Relaxed structures from a DFT study of the aqueous cleavage of the Si-O bond of Si(CH3)(OH)2-OH (a cluster model of a low-k organosilicate) by F⁻; 3 further explicit waters

They can include metastable forms and fragments. Learned potentials proposed many of the starting structures.

The reactants' complex (1 C, 1 F, 12 H, 6 O and 1 Si atoms, charge -1, singlet), relaxed in B3LYP-D4 in a continuum of water:
21
pbc="F F F"
C 2.77 2.107 0.687
Si 1.327 1.132 0.083
O 0.049 2.159 -0.126
O 1.735 0.424 -1.354
O 0.933 -0.031 1.185
F -1.112 -1.437 0.353
O 0.063 -1.651 -1.977
O -2.48 -3.333 1.543
O -2.327 0.804 -0.248
H 2.538 2.597 1.645
H 3.042 2.889 -0.04
H 3.647 1.457 0.834
H -0.847 1.744 -0.21
H -0.45 -1.64 -1.125
H 0.163 -0.616 0.95
H 1.157 -0.319 -1.665
H -0.582 -1.43 -2.664
H -3.03 -2.89 2.206
H -1.97 -2.601 1.109
H -1.952 -0.093 -0.037
H -2.674 0.727 -1.149

The products' complex (1 C, 1 F, 12 H, 6 O and 1 Si atoms, charge -1, singlet), relaxed in B3LYP-D4 in a continuum of water:
21
pbc="F F F"
C 0.541 1 -2.845
Si 1.088 0.064 -1.342
O 0.238 -1.354 -1.29
O 1.083 0.87 0.028
O -0.399 -2.212 1.225
F 2.638 -0.404 -1.678
O 1.495 -0.465 2.247
O -2.599 -0.547 1.475
O -1.222 1.724 0.922
H 0.57 0.365 -3.745
H -0.493 1.36 -2.716
H 1.186 1.876 -3.021
H 0.011 -1.71 -0.392
H -1.221 -1.683 1.366
H 0.299 -1.694 1.693
H 2.408 -0.786 2.247
H 1.399 0.069 1.393
H -2.923 -0.461 2.384
H -2.139 0.313 1.283
H -0.333 1.419 0.545
H -1.627 2.257 0.222

An intermediate (1 C, 1 F, 12 H, 6 O and 1 Si atoms, charge -1, singlet), relaxed in B3LYP-D4 in a continuum of water:
21
pbc="F F F"
C 1.346 0.098 -1.045
Si -0.005 1.167 -0.301
O -1.619 1.024 -0.833
O 0.351 2.35 0.857
O -0.346 -0.008 1.003
F 0.243 2.392 -1.578
O 1.729 -0.437 2.711
O -2.438 -1.567 -1.472
O -0.61 -2.623 0.417
H 1.022 -0.265 -2.035
H 1.603 -0.776 -0.431
H 2.26 0.691 -1.208
H -1.809 1.617 -1.575
H 0.56 3.203 0.451
H -1.101 0.237 1.558
H 2.114 0.434 2.89
H 0.979 -0.253 2.088
H -1.84 -2.077 -0.885
H -2.195 -0.634 -1.274
H 0.224 -2.908 0.015
H -0.467 -1.664 0.647
